Relaxed point defects in Ag2CdSnSe3S (Cm)

Each is one defect in a periodic cell, named by the atoms that it adds and removes. Nearby atoms may have rearranged, and its site needn't be the most stable one. Unless it was free, the lattice is the bulk crystal's, which may come from another functional.

Sn in place of one Ag atom (Ag11Cd6S6Se18Sn7, charge +3), loosely relaxed in r2SCAN+rVV10:
48
Lattice="4.1128 8.399 -6.1136 4.1773 8.399 6.1183 8.2901 -8.399 0.0047" pbc="T T T"
S 12.463 0.119 -4.691
S 8.26 4.202 -4.606
Cd 6.452 8.346 -3.194
Sn 10.385 0.081 -3.126
Sn 6.315 4.198 -3.135
Cd 10.303 4.241 -3.133
Se 6.318 -2.154 -1.577
Se 10.553 -1.955 -1.617
Se 6.306 2.148 -1.621
Se 10.454 2.096 -1.607
Se 14.565 6.145 -1.587
Se 6.297 6.245 -1.62
Se 10.461 6.357 -1.586
Se 10.491 10.439 -1.619
Se 6.311 10.466 -1.62
Se 2.241 2.04 -1.541
Sn 8.404 -6.318 -0.084
Ag 8.428 -1.902 -0.069
Ag 4.219 -2.25 -0.01
Ag 8.361 1.923 -0.005
Ag 12.526 2.262 -0.035
Ag 12.493 6.08 0.028
Ag 4.272 6.215 0.049
Ag 8.352 6.45 0.008
Ag 8.402 10.361 -0.031
Ag 8.369 14.835 0.005
Ag 4.34 2.253 0.077
Ag 12.451 10.591 0.08
Se 8.503 -4.193 1.378
Se 4.442 -0.022 1.358
Se 8.554 4.174 1.381
Se 12.622 8.336 1.374
Se 4.353 8.467 1.406
Se 8.485 12.597 1.39
S 4.245 4.238 1.526
S 8.322 8.427 1.543
S 8.389 -0.02 1.55
S 12.524 4.141 1.579
Cd 10.514 -0.168 2.928
Cd 6.402 4.177 2.938
Sn 6.358 8.289 2.946
Cd 6.361 12.726 2.934
Sn 6.413 -0.017 2.988
Sn 2.358 4.106 3.022
Sn 10.544 4.286 2.95
Cd 10.461 8.393 2.952
Se 6.331 6.324 4.527
Se 10.456 2.117 4.569

Sn in place of one Ag atom (Ag11Cd6S6Se18Sn7, charge +1), relaxed in r2SCAN+rVV10:
48
Lattice="4.1128 8.399 -6.1136 4.1773 8.399 6.1183 8.2901 -8.399 0.0047" pbc="T T T"
S 8.301 4.195 -4.563
S 4.186 8.145 -4.286
Sn 6.323 4.188 -3.129
Cd 10.401 4.182 -3.131
Sn 10.434 -0.05 -2.99
Cd 6.417 8.355 -3.015
Se 2.367 2.123 -1.808
Se 6.222 -2.135 -1.649
Se 10.454 2.047 -1.563
Se 6.315 2.146 -1.611
Se 14.625 6.258 -1.61
Se 10.523 6.361 -1.627
Se 10.496 10.446 -1.599
Se 6.31 10.571 -1.57
Se 10.39 -2.111 -1.51
Se 6.305 6.173 -1.539
Sn 8.469 -6.578 -0.052
Ag 8.435 6.452 -0.074
Ag 4.198 -2.254 0.033
Ag 8.241 -1.951 -0.045
Ag 8.359 1.96 0.024
Ag 12.516 2.249 0.018
Ag 4.202 6.134 0.027
Ag 12.56 6.2 0.007
Ag 8.405 10.386 -0.007
Ag 8.419 14.923 -0.045
Ag 4.26 2.203 0.052
Ag 12.547 10.617 0.052
Se 8.476 4.231 1.341
Se 8.556 12.641 1.327
Se 8.507 -4.16 1.438
Se 4.358 -0.022 1.431
Se 4.379 8.403 1.361
Se 12.698 8.396 1.439
S 8.339 -0.016 1.515
S 12.481 4.223 1.508
S 8.38 8.392 1.463
S 4.213 4.18 1.55
Cd 6.377 12.743 2.813
Cd 10.494 -0.043 2.88
Sn 10.487 4.281 2.889
Sn 6.421 8.381 2.885
Cd 10.483 8.428 2.922
Sn 6.396 0.013 2.98
Sn 2.279 4.19 3.012
Cd 6.366 4.198 2.959
Se 10.41 2.2 4.386
Se 6.365 6.401 4.478

Sn in place of one Ag atom (Ag11Cd6S6Se18Sn7, charge +2, atomic moments summing to 0.7 μB), relaxed in r2SCAN+rVV10:
48
Lattice="4.1128 8.399 -6.1136 4.1773 8.399 6.1183 8.2901 -8.399 0.0047" pbc="T T T"
S 8.281 4.204 -4.589
S 4.174 8.375 -4.53
Sn 10.41 0.02 -3.086
Sn 6.323 4.188 -3.134
Cd 10.349 4.225 -3.128
Cd 6.425 8.349 -3.149
Se 2.316 2.055 -1.655
Se 6.295 -2.154 -1.609
Se 10.516 -2.022 -1.581
Se 6.321 2.143 -1.616
Se 10.454 2.068 -1.601
Se 6.291 6.223 -1.605
Se 14.6 6.204 -1.573
Se 10.471 6.364 -1.592
Se 10.478 10.441 -1.611
Se 6.313 10.507 -1.614
Sn 8.405 -6.373 -0.062
Ag 8.385 -1.91 -0.075
Ag 4.217 -2.254 -0.01
Ag 8.373 1.926 0.006
Ag 12.525 2.263 -0.035
Ag 12.509 6.102 0.016
Ag 8.363 6.447 -0.024
Ag 8.388 10.367 -0.02
Ag 8.399 14.85 0.005
Ag 4.322 2.234 0.076
Ag 4.266 6.206 0.062
Ag 12.472 10.596 0.08
Se 8.513 -4.113 1.449
Se 4.413 -0.029 1.382
Se 8.515 4.196 1.354
Se 12.65 8.347 1.393
Se 4.363 8.459 1.397
Se 8.51 12.6 1.376
S 8.368 -0.02 1.54
S 4.227 4.22 1.536
S 8.35 8.406 1.51
S 12.507 4.162 1.557
Cd 10.503 -0.115 2.919
Cd 6.384 4.181 2.942
Sn 10.511 4.273 2.921
Sn 6.389 8.326 2.923
Cd 10.474 8.402 2.94
Cd 6.364 12.701 2.902
Sn 6.405 -0.006 2.987
Sn 2.328 4.161 3.032
Se 10.381 2.153 4.459
Se 6.343 6.348 4.503

Sn in place of one Cd atom (Ag12Cd5S6Se18Sn7, charge +2), relaxed in r2SCAN+rVV10:
48
Lattice="4.1128 8.399 -6.1136 4.1773 8.399 6.1183 8.2901 -8.399 0.0047" pbc="T T T"
S 8.32 4.224 -4.601
S 4.249 8.398 -4.544
Sn 6.33 4.149 -3.226
Cd 10.466 4.197 -3.191
Sn 10.462 -0.007 -3.056
Sn 6.302 8.394 -3.149
Se 6.338 -2.141 -1.607
Se 10.492 -2.072 -1.593
Se 2.165 2.038 -1.626
Se 10.49 2.066 -1.599
Se 6.343 2.184 -1.61
Se 14.596 6.208 -1.599
Se 6.32 6.286 -1.642
Se 10.434 6.334 -1.602
Se 6.299 10.508 -1.645
Se 10.445 10.465 -1.591
Ag 4.228 2.21 -0.051
Ag 8.383 -6.453 -0.015
Ag 4.235 -2.236 -0.044
Ag 8.399 -1.962 -0.003
Ag 8.409 1.944 0.002
Ag 4.238 6.165 0.039
Ag 12.495 6.182 0.002
Ag 8.388 6.431 0.04
Ag 8.371 10.359 0.012
Ag 12.527 10.651 -0.001
Ag 8.397 14.871 -0.035
Ag 12.507 2.233 0.058
Se 8.514 -4.212 1.369
Se 4.293 -0.003 1.438
Se 8.527 4.185 1.388
Se 4.373 8.393 1.4
Se 12.718 8.413 1.391
Se 8.476 12.629 1.359
S 8.314 -0.008 1.534
S 4.246 4.16 1.504
S 12.488 4.222 1.532
S 8.361 8.409 1.538
Cd 10.489 -0.008 2.946
Sn 2.254 4.247 2.887
Cd 6.384 4.209 2.937
Cd 10.516 8.399 2.934
Cd 6.324 12.581 2.936
Sn 10.528 4.201 2.989
Sn 6.392 8.401 2.97
Sn 6.425 0.002 3.057
Se 10.489 2.145 4.509
Se 6.352 6.36 4.488

Cd in place of one Ag atom (Ag31Cd17S16Se48Sn16, charge +1), relaxed in r2SCAN+rVV10:
128
Lattice="-16.5802 0 -0.0094 0 -16.798 0 -8.2257 -8.399 12.2271" pbc="T T T"
Ag -12.305 -14.574 0.027
Ag -4.1 -14.57 0.035
Ag -8.215 -10.358 -0.004
Ag -16.503 -6.441 -0.001
Ag -12.351 -6.168 -0.008
Ag -4.078 -6.161 -0.002
Ag -16.501 -1.968 -0.005
Ag -8.216 -1.969 -0.002
Se -12.184 -16.821 1.375
Se -3.913 -16.816 1.371
Se -16.361 -12.561 1.414
Se -8.056 -12.595 1.379
Se -12.192 -8.396 1.385
Se -3.909 -8.391 1.387
Se -16.344 -4.189 1.385
Se -8.048 -4.201 1.381
S -16.507 -16.756 1.505
S -8.225 -16.795 1.529
S -12.368 -12.589 1.522
S -4.091 -12.583 1.533
S -16.511 -8.398 1.54
S -8.224 -8.395 1.533
S -12.364 -4.208 1.535
S -4.081 -4.205 1.545
Cd -14.323 -16.824 2.933
Cd -6.085 -16.803 2.941
Cd -10.21 -12.601 2.937
Cd -14.352 -8.402 2.928
Cd -6.077 -8.401 2.931
Cd -18.513 -4.201 2.927
Cd -10.208 -4.207 2.927
Sn -18.513 -16.775 2.962
Sn -10.182 -16.807 2.976
Cd -18.572 -12.574 2.969
Sn -14.297 -12.63 2.986
Sn -6.062 -12.599 2.977
Sn -18.488 -8.387 2.963
Sn -10.186 -8.406 2.967
Sn -14.332 -4.214 2.962
Sn -6.051 -4.205 2.972
Se -14.393 -18.964 4.484
Se -6.078 -18.959 4.496
Se -10.237 -18.851 4.496
Se -18.5 -18.819 4.469
Se -10.243 -14.758 4.493
Se -18.512 -14.744 4.49
Se -14.393 -14.669 4.493
Se -6.081 -14.644 4.497
Se -14.398 -10.576 4.476
Se -6.088 -10.552 4.497
Se -18.516 -10.422 4.501
Se -10.248 -10.444 4.495
Se -10.24 -6.36 4.484
Se -18.524 -6.349 4.491
Se -14.387 -6.248 4.493
Se -6.086 -6.247 4.492
Ag -16.473 -19.039 6.115
Ag -8.175 -19.047 6.105
Ag -20.599 -18.766 6.098
Ag -12.336 -18.776 6.109
Ag -20.612 -14.84 6.114
Ag -12.332 -14.846 6.117
Ag -16.471 -14.567 6.128
Ag -8.181 -14.565 6.114
Ag -16.469 -10.643 6.118
Ag -8.191 -10.644 6.104
Ag -20.617 -10.351 6.112
Ag -12.342 -10.362 6.105
Ag -20.617 -6.441 6.099
Ag -12.328 -6.449 6.094
Ag -16.475 -6.165 6.111
Ag -8.184 -6.159 6.086
Se -20.448 -20.999 7.494
Se -12.158 -21.015 7.509
Se -16.309 -16.799 7.503
Se -8.021 -16.805 7.504
Se -20.452 -12.588 7.494
Se -12.166 -12.594 7.5
Se -16.307 -8.396 7.495
Se -8.035 -8.382 7.497
S -16.485 -20.996 7.646
S -20.623 -16.803 7.646
S -12.338 -16.809 7.649
S -12.342 -8.393 7.646
S -8.178 -21.011 7.652
S -16.479 -12.597 7.652
S -8.19 -12.593 7.653
S -20.64 -8.382 7.657
Cd -22.607 -20.94 9.024
Cd -18.472 -16.795 9.048
Cd -10.188 -16.786 9.046
Cd -22.616 -12.62 9.039
Cd -14.331 -12.611 9.049
Cd -10.201 -8.472 9.029
Cd -18.47 -8.414 9.042
Sn -18.445 -20.994 9.085
Cd -14.342 -20.992 9.051
Sn -10.146 -20.965 9.068
Sn -22.593 -16.791 9.076
Sn -14.304 -16.799 9.085
Sn -18.447 -12.608 9.081
Sn -10.159 -12.62 9.083
Sn -22.613 -8.449 9.061
Sn -14.309 -8.411 9.086
Se -22.572 -23.151 10.579
Se -14.338 -23.153 10.596
Se -10.244 -23.056 10.589
Se -18.49 -23.047 10.592
Se -18.489 -18.951 10.602
Se -10.215 -18.953 10.612
Se -22.636 -18.829 10.613
Se -14.354 -18.839 10.605
Se -22.636 -14.758 10.611
Se -14.35 -14.759 10.607
Se -18.489 -14.643 10.606
Se -10.204 -14.647 10.621
Se -18.485 -10.562 10.597
Se -10.205 -10.578 10.619
Se -22.637 -10.454 10.614
Se -14.358 -10.451 10.604
Cd -24.701 -23.154 12.15
Ag -16.434 -23.239 12.212
Ag -20.574 -19.028 12.214
Ag -12.31 -19.024 12.223
Ag -24.743 -18.728 12.2
Ag -16.44 -14.842 12.22
Ag -20.569 -10.671 12.209
Ag -12.314 -10.674 12.212

Ag in place of one Cd atom (Ag33Cd15S16Se48Sn16, charge -1), relaxed in r2SCAN+rVV10:
128
Lattice="-16.5802 0 -0.0094 0 -16.798 0 -8.2257 -8.399 12.2271" pbc="T T T"
Ag -16.503 -14.839 0.038
Ag -4.062 -14.578 0.006
Ag -12.364 -10.639 -0.001
Ag -16.502 -10.38 0.006
Ag -16.501 -6.432 0
Ag -12.366 -6.172 0.005
Ag -12.355 -2.249 0.042
Ag -4.056 -2.227 0.001
Ag -16.506 -1.97 0.046
Ag -8.211 -1.962 0.001
Ag -12.363 -14.57 0.052
Se -12.165 -16.802 1.371
Se -3.932 -16.795 1.401
Se -16.318 -12.583 1.406
Se -8.048 -12.595 1.391
Se -12.179 -8.399 1.382
Se -3.903 -8.398 1.392
Se -16.317 -4.214 1.406
Se -8.047 -4.196 1.393
S -16.517 -16.794 1.533
S -8.175 -16.791 1.537
S -4.065 -12.591 1.537
S -16.517 -8.396 1.527
S -8.212 -8.396 1.535
S -4.065 -4.196 1.537
S -12.368 -12.566 1.553
S -12.368 -4.227 1.556
Ag -14.354 -16.827 2.845
Sn -18.464 -16.795 2.93
Sn -10.183 -16.797 2.925
Cd -18.487 -12.624 2.935
Cd -10.226 -12.625 2.943
Cd -14.358 -8.402 2.915
Cd -6.067 -8.397 2.941
Cd -18.486 -4.168 2.934
Cd -10.225 -4.172 2.945
Cd -6.07 -16.797 2.963
Sn -14.325 -12.613 3.018
Sn -6.035 -12.594 2.967
Sn -18.477 -8.396 2.971
Sn -10.178 -8.398 2.975
Sn -14.324 -4.19 3.019
Sn -6.034 -4.201 2.968
Se -14.374 -14.686 4.436
Se -6.087 -18.965 4.504
Se -14.371 -18.921 4.452
Se -18.527 -18.818 4.487
Se -10.218 -18.816 4.488
Se -18.521 -14.769 4.486
Se -10.219 -14.774 4.488
Se -6.088 -14.625 4.504
Se -6.084 -10.553 4.497
Se -14.368 -10.528 4.492
Se -18.528 -10.442 4.485
Se -10.228 -10.442 4.493
Se -18.524 -6.345 4.483
Se -14.372 -6.271 4.492
Se -10.226 -6.35 4.493
Se -6.085 -6.238 4.498
Ag -16.428 -19.05 6.058
Ag -8.188 -19.04 6.109
Ag -20.611 -18.763 6.101
Ag -12.352 -18.747 6.067
Ag -20.608 -14.85 6.09
Ag -12.364 -14.849 6.057
Ag -8.189 -14.568 6.111
Ag -16.416 -14.536 6.056
Ag -16.465 -10.638 6.094
Ag -8.184 -10.64 6.118
Ag -20.616 -10.371 6.12
Ag -12.328 -10.373 6.121
Ag -20.613 -6.435 6.114
Ag -12.328 -6.428 6.116
Ag -16.465 -6.169 6.104
Ag -8.183 -6.171 6.125
Se -20.453 -20.988 7.503
Se -12.153 -20.97 7.481
Se -16.299 -16.787 7.471
Se -8.01 -16.796 7.499
Se -20.451 -12.607 7.499
Se -12.152 -12.616 7.485
Se -16.313 -8.396 7.512
Se -8.015 -8.398 7.518
S -16.479 -20.983 7.631
S -20.617 -16.794 7.646
S -12.329 -16.788 7.638
S -16.475 -12.596 7.637
S -8.184 -20.99 7.656
S -8.182 -12.599 7.655
S -20.617 -8.393 7.657
S -12.323 -8.391 7.659
Cd -14.324 -20.995 9.023
Cd -18.455 -16.799 9.036
Cd -10.184 -16.8 9.043
Cd -14.321 -12.595 9.032
Cd -22.619 -21.01 9.055
Sn -18.436 -21 9.081
Sn -10.159 -21.002 9.085
Sn -22.584 -16.798 9.08
Sn -14.3 -16.795 9.068
Cd -22.616 -12.583 9.054
Sn -18.436 -12.598 9.081
Sn -10.155 -12.597 9.085
Sn -22.585 -8.399 9.097
Cd -18.471 -8.396 9.077
Sn -14.296 -8.396 9.086
Cd -10.184 -8.396 9.077
Se -22.632 -23.154 10.626
Se -14.337 -23.141 10.597
Se -18.505 -23.026 10.625
Se -10.182 -23.03 10.628
Se -18.494 -18.951 10.602
Se -10.189 -18.953 10.605
Se -22.637 -18.838 10.607
Se -14.343 -18.838 10.596
Se -22.635 -14.752 10.604
Se -14.342 -14.752 10.599
Se -18.495 -14.642 10.606
Se -10.191 -14.642 10.607
Se -18.498 -10.565 10.62
Se -10.179 -10.561 10.622
Se -22.633 -10.437 10.63
Se -14.336 -10.441 10.603
Ag -16.436 -23.242 12.219
Ag -12.29 -19.04 12.213
Ag -16.44 -18.771 12.218
Ag -16.439 -14.834 12.218
Ag -12.291 -14.569 12.222
